Relaxed structures: Al0.1875Ga0.8125Sb/InAs0.8125Sb0.1875 on InAs(001)

Each layer is strained to the substrate's lattice, and an alloy is one quasirandom cell.

A superlattice of the two layers (Al4As20Ga20In24Sb28), relaxed in r2SCAN:
96
Lattice="8.6069 0 0 0 8.6069 0 0 0 37.2435" pbc="T T T"
Al 0 0.005 0.742
Ga 4.303 0.106 0.815
Ga 4.303 4.196 0.806
Ga 0 4.301 0.786
Sb 2.143 0.023 2.324
Sb 6.464 0.023 2.324
Sb 2.151 4.283 2.331
Sb 6.456 4.283 2.331
Ga 2.169 6.46 3.838
Ga 6.438 6.46 3.838
Ga 2.137 2.149 3.882
Ga 6.47 2.149 3.882
Sb 0 2.151 5.424
Sb 4.303 2.152 5.405
Sb 0 6.456 5.363
Sb 4.303 6.457 5.401
Ga 4.303 0 6.947
Al 0 4.319 6.942
Ga 4.303 4.304 6.941
Al 0 8.592 6.944
Sb 2.163 4.308 8.486
Sb 6.444 4.308 8.486
Sb 2.16 8.603 8.493
Sb 6.447 8.603 8.493
Ga 2.161 2.156 10.023
Ga 6.445 2.156 10.023
Ga 2.164 6.451 10.029
Ga 6.443 6.451 10.029
Sb 0 2.16 11.553
Sb 4.303 2.152 11.571
Sb 0 6.447 11.552
Sb 4.303 6.455 11.571
Ga 0 4.304 13.1
Ga 4.303 4.307 13.104
Al 0 8.606 13.101
Ga 4.303 8.604 13.106
Sb 2.154 4.309 14.638
Sb 6.453 4.309 14.638
Sb 2.161 8.6 14.647
Sb 6.446 8.6 14.647
Ga 2.168 2.154 16.167
Ga 6.439 2.154 16.167
Ga 2.153 6.452 16.195
Ga 6.454 6.452 16.195
Sb 0 2.152 17.658
Sb 4.303 2.155 17.711
Sb 0 6.455 17.722
Sb 4.303 6.451 17.721
In 0 0.034 19.45
In 4.303 0.003 19.474
In 0 4.269 19.451
In 4.303 4.3 19.481
As 2.141 0.028 20.991
As 6.466 0.028 20.991
As 2.139 4.276 20.994
As 6.468 4.276 20.994
In 2.074 6.456 22.472
In 6.533 6.456 22.472
In 2.162 2.151 22.574
In 6.445 2.151 22.574
As 0 2.151 24.082
As 4.303 2.151 24.137
As 0 6.455 24.075
Sb 4.303 6.455 24.121
In 0 0.001 25.606
In 0 4.302 25.605
In 4.303 0.082 25.765
In 4.303 4.221 25.764
As 2.095 0.013 27.213
As 6.511 0.013 27.213
As 2.095 4.29 27.213
As 6.511 4.29 27.213
In 2.063 6.455 28.736
In 6.544 6.455 28.736
In 2.051 2.151 28.753
In 6.556 2.151 28.753
As 0 2.151 30.373
Sb 4.303 2.151 30.385
As 0 6.455 30.374
Sb 4.303 6.456 30.386
In 0 0.013 31.909
In 0 4.29 31.907
In 4.303 -0.001 32.128
In 4.303 4.304 32.126
As 2.084 0.019 33.546
As 6.523 0.019 33.546
As 2.085 4.284 33.543
As 6.522 4.284 33.543
In 2.037 6.453 35.034
In 6.57 6.453 35.034
In 2.117 2.154 35.112
In 6.49 2.154 35.112
As 4.303 2.15 36.634
Sb 4.303 6.456 36.645
As 0 2.158 36.7
As 0 6.451 36.701
